Relaxed crystal structures

N3S4Cl (Cmcm), relaxed in r2SCAN+D4:
{"group": "Cmcm", "cell": {"a": 9.806, "b": 11.18, "c": 6.332}, "sites": [["S", "8g", 0.1065, 0.0545, 0.25], ["S", "8g", 0.1489, 0.3225, 0.25], ["N", "8g", 0.1644, 0.1855, 0.25], ["N", "4c", 0, 0.3765, 0.25], ["Cl", "4c", 0, 0.8225, 0.25]]}

S2O3Cl3 (P-1), relaxed in r2SCAN+D4:
{"group": "P-1", "cell": {"a": 5.819, "b": 6.607, "c": 11.122, "alpha": 54.58, "beta": 74.9, "gamma": 90.45}, "sites": [["S", "2i", -0.1468, -0.1619, 0.0928], ["S", "2i", 0.2339, 0.0007, 0.2448], ["O", "2i", -0.0538, -0.305, 0.2239], ["O", "2i", -0.1783, -0.297, 0.0281], ["O", "2i", -0.3514, -0.0503, 0.1166], ["Cl", "2i", 0.4495, 0.2975, 0.1923], ["Cl", "2i", 0.2627, -0.2913, 0.4526], ["Cl", "2i", -0.0923, 0.0584, 0.3227]]}

S2O3Cl3 (C2), relaxed in r2SCAN+D4:
{"group": "C2", "cell": {"a": 16.979, "b": 5.655, "c": 7.591, "beta": 106.19}, "sites": [["S", "2a", 0, 0, 0], ["S", "4c", 0.1355, 0.3668, 0.1613], ["S", "2b", 0, 0.0625, 0.5], ["O", "4c", 0.0683, 0.867, -0.0273], ["O", "4c", 0.0289, 0.1658, 0.166], ["O", "4c", 0.075, -0.0716, 0.5623], ["Cl", "4c", 0.2032, 0.1102, 0.3129], ["Cl", "4c", 0.1037, 0.5679, 0.3475], ["Cl", "4c", 0.2379, 0.5703, 0.1434]]}

S2O3Br3 (C2), relaxed in r2SCAN+D4:
{"group": "C2", "cell": {"a": 18.775, "b": 6.033, "c": 7.293, "beta": 108.14}, "sites": [["S", "2a", 0, 0, 0], ["S", "4c", 0.1238, 0.3516, 0.1592], ["S", "2b", 0, 0.0405, 0.5], ["O", "4c", 0.0623, 0.8753, -0.0234], ["O", "4c", 0.0267, 0.1548, 0.1751], ["O", "4c", 0.0685, -0.0872, 0.5683], ["Br", "4c", 0.1989, 0.1071, 0.3443], ["Br", "4c", 0.0957, 0.5715, 0.3654], ["Br", "4c", 0.2149, 0.5625, 0.0929]]}

S2O3Br3 (P1), relaxed in r2SCAN+D4:
{"group": "P1", "cell": {"a": 10.185, "b": 5.742, "c": 7.902, "alpha": 99.68, "beta": 94.32, "gamma": 109.12}, "sites": [["S", "1a", 0, 0, 0], ["S", "1a", 0.2896, 0.6087, 0.3054], ["S", "1a", -0.35, 0.3746, -0.0358], ["S", "1a", -0.0726, 0.1635, 0.5091], ["O", "1a", 0.1038, 0.9498, -0.0962], ["O", "1a", -0.0412, 0.8736, 0.1383], ["O", "1a", 0.1833, 0.3613, 0.2421], ["O", "1a", -0.0631, 0.1749, -0.0414], ["O", "1a", 0.0687, 0.2665, 0.5989], ["O", "1a", -0.156, -0.0877, 0.523], ["Br", "1a", 0.5773, 0.1504, 0.2786], ["Br", "1a", -0.5607, -0.4269, -0.4823], ["Br", "1a", 0.1899, 0.8486, 0.4704], ["Br", "1a", -0.2472, 0.5446, -0.249], ["Br", "1a", 0.6109, 0.7636, 0.1206], ["Br", "1a", -0.5582, 0.1483, -0.1708]]}

S2O3Cl3 (P1), relaxed in r2SCAN+D4:
{"group": "P1", "cell": {"a": 7.016, "b": 5.688, "c": 12.088, "alpha": 78.96, "beta": 101.75, "gamma": 130.79}, "sites": [["S", "1a", 0, 0, 0], ["S", "1a", 0.7287, 0.4079, 0.2721], ["S", "1a", -0.7583, 0.014, -0.2658], ["S", "1a", -0.2084, -0.0033, 0.4683], ["O", "1a", -0.0976, -0.061, 0.4019], ["O", "1a", -0.0119, 0.016, -0.1231], ["O", "1a", -0.1258, -0.6134, 0.3773], ["O", "1a", 0.0528, -0.1979, 0.0633], ["O", "1a", -0.4783, -0.1958, 0.4577], ["O", "1a", -0.0681, 0.1439, 0.5715], ["Cl", "1a", 0.6189, 0.0743, 0.1761], ["Cl", "1a", -0.6697, -0.0585, -0.396], ["Cl", "1a", 0.3875, 0.2229, 0.3177], ["Cl", "1a", -0.4896, -0.528, -0.2541], ["Cl", "1a", 0.4805, 0.5792, 0.0343], ["Cl", "1a", -0.6441, -0.1673, -0.1296]]}

N2S5O4Cl4 (C2), relaxed in r2SCAN+D4:
{"group": "C2", "cell": {"a": 7.637, "b": 6.917, "c": 12.011, "beta": 95.77}, "sites": [["N", "4c", 0.0441, 0, 0.7104], ["S", "2a", 0, 0.2389, 0], ["S", "4c", 0.1619, 0.0078, 0.2909], ["S", "4c", 0.1791, 0.0554, 0.8119], ["Cl", "4c", 0.086, 0.4974, 0.2813], ["Cl", "4c", 0.2399, 0.9386, 0.4515], ["O", "4c", 0.0253, 0.101, 0.1014], ["O", "4c", 0.161, 0.3451, 0.9949]]}

(NS2Cl2)2(S2O6) (P-1), relaxed in r2SCAN+D4:
{"group": "P-1", "cell": {"a": 5.96, "b": 6.549, "c": 11.647, "alpha": 59.34, "beta": 111.77, "gamma": 99.79}, "sites": [["S", "2i", 0.1208, 0.0052, 0.0947], ["S", "2i", -0.2584, 0.3943, 0.1669], ["S", "2i", -0.1203, -0.0999, 0.3292], ["O", "2i", -0.0165, 0.1432, 0.1162], ["O", "2i", 0.3323, 0.1256, 0.0589], ["O", "2i", 0.1598, -0.2421, 0.2062], ["N", "2i", -0.2347, 0.1337, 0.2873], ["Cl", "2i", -0.4803, 0.5385, 0.2025], ["Cl", "2i", -0.2151, -0.3366, 0.5063]]}

(NS2Cl2)2(S2O3) (P1), relaxed in r2SCAN+D3:
{"group": "P1", "cell": {"a": 5.528, "b": 4.97, "c": 12.45, "alpha": 87.44, "beta": 114.62, "gamma": 90.06}, "sites": [["S", "1a", 0, 0, 0], ["S", "1a", -0.3635, -0.1223, -0.0025], ["S", "1a", 0.2737, -0.0073, 0.3151], ["S", "1a", -0.0717, -0.4067, 0.1848], ["S", "1a", -0.0902, -0.2326, -0.3196], ["S", "1a", 0.2729, 0.1629, -0.1894], ["O", "1a", 0.1962, -0.148, 0.1064], ["O", "1a", 0.013, -0.0952, -0.1081], ["O", "1a", 0.0166, 0.2887, 0.0066], ["N", "1a", 0.0603, -0.2385, 0.2961], ["N", "1a", 0.1199, -0.0015, -0.2998], ["Cl", "1a", -0.3527, -0.6082, 0.225], ["Cl", "1a", 0.3069, 0.1358, 0.4717], ["Cl", "1a", 0.5188, 0.3783, -0.2493], ["Cl", "1a", -0.1337, -0.368, -0.4783]]}

N2S5O4I4 (C2), relaxed in r2SCAN+D3:
{"group": "C2", "cell": {"a": 8.564, "b": 7.747, "c": 12.96, "beta": 96.3}, "sites": [["S", "2a", 0, 0, 0], ["S", "4c", 0.1928, -0.2291, 0.2939], ["S", "4c", -0.1033, -0.1827, 0.1761], ["N", "4c", 0.0075, -0.2363, 0.2729], ["O", "4c", 0.0453, -0.129, 0.0924], ["O", "4c", 0.1404, 0.0894, -0.017], ["I", "4c", -0.3906, -0.2527, 0.2862], ["I", "4c", 0.2617, -0.2637, 0.4856]]}

(NS2Cl4)2(SO4) (C2), relaxed in r2SCAN+D4:
{"group": "C2", "cell": {"a": 19.269, "b": 6.064, "c": 7.26, "beta": 108.84}, "sites": [["S", "2a", 0, 0, 0], ["S", "4c", 0.1389, 0.3228, 0.1389], ["S", "4c", 0.0693, 0.4882, -0.2323], ["N", "4c", 0.1353, 0.4939, -0.034], ["O", "4c", 0.049, 0.1522, -0.0727], ["O", "4c", -0.0452, -0.126, -0.1642], ["Cl", "4c", 0.2215, 0.5081, 0.3446], ["Cl", "4c", 0.2059, 0.0718, 0.1093], ["Cl", "4c", 0.093, 0.7718, -0.3425], ["Cl", "4c", 0.0986, 0.2744, -0.4243]]}

(NS2Cl4)2(SO4) (P1), relaxed in r2SCAN+D4:
{"group": "P1", "cell": {"a": 9.914, "b": 6.128, "c": 7.379, "alpha": 88.39, "beta": 108.33, "gamma": 103.76}, "sites": [["S", "1a", 0.002, 0, 0.015], ["S", "1a", 0.2489, 0.4595, 0.0815], ["S", "1a", -0.3192, 0.1305, -0.208], ["S", "1a", 0.0976, 0.5741, -0.2777], ["S", "1a", -0.1727, 0.3097, 0.1565], ["N", "1a", 0.24, 0.6156, -0.0958], ["N", "1a", -0.3066, 0.2996, -0.0371], ["O", "1a", 0.0441, 0.1827, -0.11], ["O", "1a", -0.1517, 0.0113, 0.0199], ["O", "1a", -0.0177, -0.2221, -0.0687], ["O", "1a", 0.1003, 0.0432, 0.2097], ["Cl", "1a", 0.4068, 0.6977, 0.2812], ["Cl", "1a", -0.4754, 0.264, -0.4103], ["Cl", "1a", 0.382, 0.2589, 0.0547], ["Cl", "1a", -0.4596, -0.1694, -0.1841], ["Cl", "1a", 0.1352, 0.872, -0.3923], ["Cl", "1a", -0.2066, 0.5877, 0.2734], ["Cl", "1a", 0.1438, 0.3859, -0.474], ["Cl", "1a", -0.2465, 0.0826, 0.3429]]}

(NS2Cl4)2(SO4) (P1), relaxed in r2SCAN+D4:
{"group": "P1", "cell": {"a": 9.555, "b": 6.16, "c": 7.442, "alpha": 88.15, "beta": 105.68, "gamma": 99.68}, "sites": [["S", "1a", 0.002, 0, 0.015], ["S", "1a", 0.2324, 0.4696, 0.0576], ["S", "1a", -0.3227, 0.1622, -0.2144], ["S", "1a", 0.0866, 0.5632, -0.2954], ["S", "1a", -0.1867, 0.3003, 0.1456], ["N", "1a", 0.2385, 0.5823, -0.1368], ["N", "1a", -0.3122, 0.3234, -0.0439], ["O", "1a", 0.0421, 0.1674, -0.1185], ["O", "1a", -0.1618, 0.0073, 0.0073], ["O", "1a", 0.005, -0.2232, -0.0421], ["O", "1a", 0.0871, 0.0571, 0.2056], ["Cl", "1a", 0.3668, 0.716, 0.2367], ["Cl", "1a", -0.4712, 0.3265, -0.4058], ["Cl", "1a", 0.3814, 0.2617, 0.086], ["Cl", "1a", -0.4713, -0.117, -0.1947], ["Cl", "1a", 0.1149, 0.8524, -0.4203], ["Cl", "1a", -0.2214, 0.5806, 0.2662], ["Cl", "1a", 0.1187, 0.3683, -0.4982], ["Cl", "1a", -0.2791, 0.0761, 0.3182]]}

(NS2Cl4)2(SO4) (P1), relaxed in r2SCAN+D3:
{"group": "P1", "cell": {"a": 9.534, "b": 6.15, "c": 7.423, "alpha": 88.16, "beta": 105.69, "gamma": 99.75}, "sites": [["S", "1a", 0.002, 0, 0.015], ["S", "1a", 0.2332, 0.4704, 0.0586], ["S", "1a", -0.323, 0.1632, -0.2144], ["S", "1a", 0.0872, 0.5643, -0.2952], ["S", "1a", -0.1863, 0.3019, 0.1465], ["N", "1a", 0.2394, 0.5837, -0.1361], ["N", "1a", -0.3122, 0.3247, -0.0433], ["O", "1a", 0.0424, 0.1674, -0.1189], ["O", "1a", -0.162, 0.0079, 0.0076], ["O", "1a", 0.0044, -0.2239, -0.0422], ["O", "1a", 0.0877, 0.0571, 0.2061], ["Cl", "1a", 0.3678, 0.7172, 0.2386], ["Cl", "1a", -0.4719, 0.3276, -0.4059], ["Cl", "1a", 0.3824, 0.2624, 0.0868], ["Cl", "1a", -0.472, -0.1166, -0.1946], ["Cl", "1a", 0.1157, 0.8541, -0.42], ["Cl", "1a", -0.2208, 0.5823, 0.2676], ["Cl", "1a", 0.1197, 0.3694, -0.4985], ["Cl", "1a", -0.2784, 0.0771, 0.32]]}
